Relaxed point defects in PbS (Pnma)

Each is one defect in a periodic cell, named by the atoms that it adds and removes. Nearby atoms may have rearranged, and its site needn't be the most stable one. Unless it was free, the lattice is the bulk crystal's, which may come from another functional.

One S vacancy (Pb32S31), relaxed in HSE06+D3(BJ):
63
Lattice="0 8.3455 8.3062 0 8.3455 -8.3062 -11.511 0 -8.3062" pbc="T T T"
S -7.615 9.389 -12.426
Pb -10.147 5.202 -11.972
Pb -10.195 9.389 -12.028
S -9.685 7.301 -10.308
S -9.685 11.476 -10.308
Pb -7.078 7.319 -9.927
Pb -7.078 11.458 -9.927
S -3.908 7.302 -8.394
S -7.614 5.238 -8.236
S -7.593 9.389 -8.205
S -7.614 13.539 -8.236
Pb -10.221 5.272 -7.845
Pb -10.184 9.389 -7.824
Pb -10.221 13.506 -7.845
Pb -4.42 5.224 -6.693
Pb -4.404 9.389 -6.699
S -1.816 5.208 -6.317
S -1.811 9.389 -6.32
S -9.836 3.135 -6.188
S -9.836 15.642 -6.188
S -9.669 7.301 -6.101
S -9.669 11.476 -6.101
Pb -7.231 3.167 -5.84
Pb -7.231 15.61 -5.84
Pb -7.051 7.321 -5.738
Pb -7.051 11.456 -5.738
Pb -1.321 7.292 -4.613
Pb -1.321 11.485 -4.613
S -3.96 3.107 -4.255
S -3.926 7.309 -4.23
S -3.926 11.468 -4.23
S -7.464 5.271 -3.956
S -7.586 9.389 -4.038
S -7.464 13.506 -3.956
Pb -10.226 9.389 -3.763
Pb -10.147 5.229 -3.666
Pb -4.418 1.043 -2.529
Pb -4.383 5.209 -2.512
Pb -4.424 9.389 -2.525
Pb -4.383 13.569 -2.512
S -1.814 1.043 -2.166
S -1.816 9.389 -2.17
S -1.769 5.178 -2.143
S -1.769 13.599 -2.143
S -9.811 7.361 -1.958
S -9.811 11.416 -1.958
Pb -7.2 7.309 -1.607
Pb -7.2 11.469 -1.607
Pb -1.353 7.302 -0.461
Pb -1.353 11.475 -0.461
Pb -1.253 3.049 -0.399
Pb -1.253 15.729 -0.399
S -3.908 3.13 -0.088
S -3.953 7.291 -0.103
S -3.953 11.487 -0.103
Pb -9.516 9.389 0.334
Pb -4.42 5.208 1.613
Pb -4.438 9.389 1.611
S -1.816 5.224 1.99
S -1.838 9.389 2
Pb -1.362 7.295 3.719
Pb -1.362 11.483 3.719
S -3.96 7.325 4.051

One S vacancy (Pb32S31), relaxed in r2SCAN+rVV10:
63
Lattice="0 8.404 8.4727 0 8.404 -8.4727 -11.7727 -25.2121 0" pbc="T T T"
S -1.686 5.252 -6.693
S -10.06 -13.678 -6.053
Pb -7.358 -9.447 -5.765
Pb -7.358 -5.26 -5.765
Pb -1.503 3.166 -4.805
Pb -1.48 7.359 -4.828
S -4.221 -1.044 -4.579
S -4.221 3.145 -4.579
S -7.536 -11.569 -3.891
S -7.584 -7.354 -3.871
Pb -10.295 -15.758 -3.683
Pb -10.275 -11.583 -3.676
Pb -4.414 -3.17 -2.683
Pb -4.414 1.051 -2.69
S -1.692 1.051 -2.457
S -1.678 5.255 -2.464
S -1.688 9.455 -2.462
S -10.094 -17.858 -1.789
S -10.094 -13.658 -1.789
S -10.112 -9.457 -1.801
Pb -7.367 -13.644 -1.529
Pb -7.367 -1.063 -1.529
Pb -7.451 -9.285 -1.397
Pb -7.451 -5.422 -1.397
Pb -1.452 -1.014 -0.56
Pb -1.452 3.115 -0.56
Pb -1.49 7.347 -0.595
Pb -1.49 11.562 -0.595
S -4.221 -5.257 -0.34
S -4.203 -1.049 -0.341
S -4.203 3.15 -0.341
S -4.221 7.358 -0.34
S -7.599 -15.758 0.346
S -7.579 -11.526 0.327
S -7.579 -3.181 0.327
Pb -9.977 -7.354 0.449
Pb -10.301 -19.957 0.584
Pb -10.307 -15.758 0.569
Pb -10.301 -11.558 0.584
Pb -4.409 -3.144 1.526
Pb -4.417 1.051 1.53
Pb -4.409 5.245 1.526
Pb -4.406 -7.354 1.566
S -1.708 1.051 1.75
S -1.686 5.253 1.78
S -1.716 9.455 1.793
S -10.06 -9.433 2.419
S -10.08 -17.859 2.46
S -10.08 -13.656 2.46
Pb -7.358 -9.476 2.721
Pb -7.358 -5.231 2.721
Pb -1.48 3.146 3.644
Pb -1.503 7.339 3.668
S -4.195 -1.051 3.897
S -4.195 3.152 3.897
S -7.536 -11.542 4.581
S -7.577 -7.354 4.585
Pb -10.323 -15.758 4.775
Pb -10.275 -11.528 4.797
Pb -4.414 -3.133 5.79
Pb -4.404 1.051 5.763
S -1.678 5.25 6.009
S -10.112 -13.654 6.672
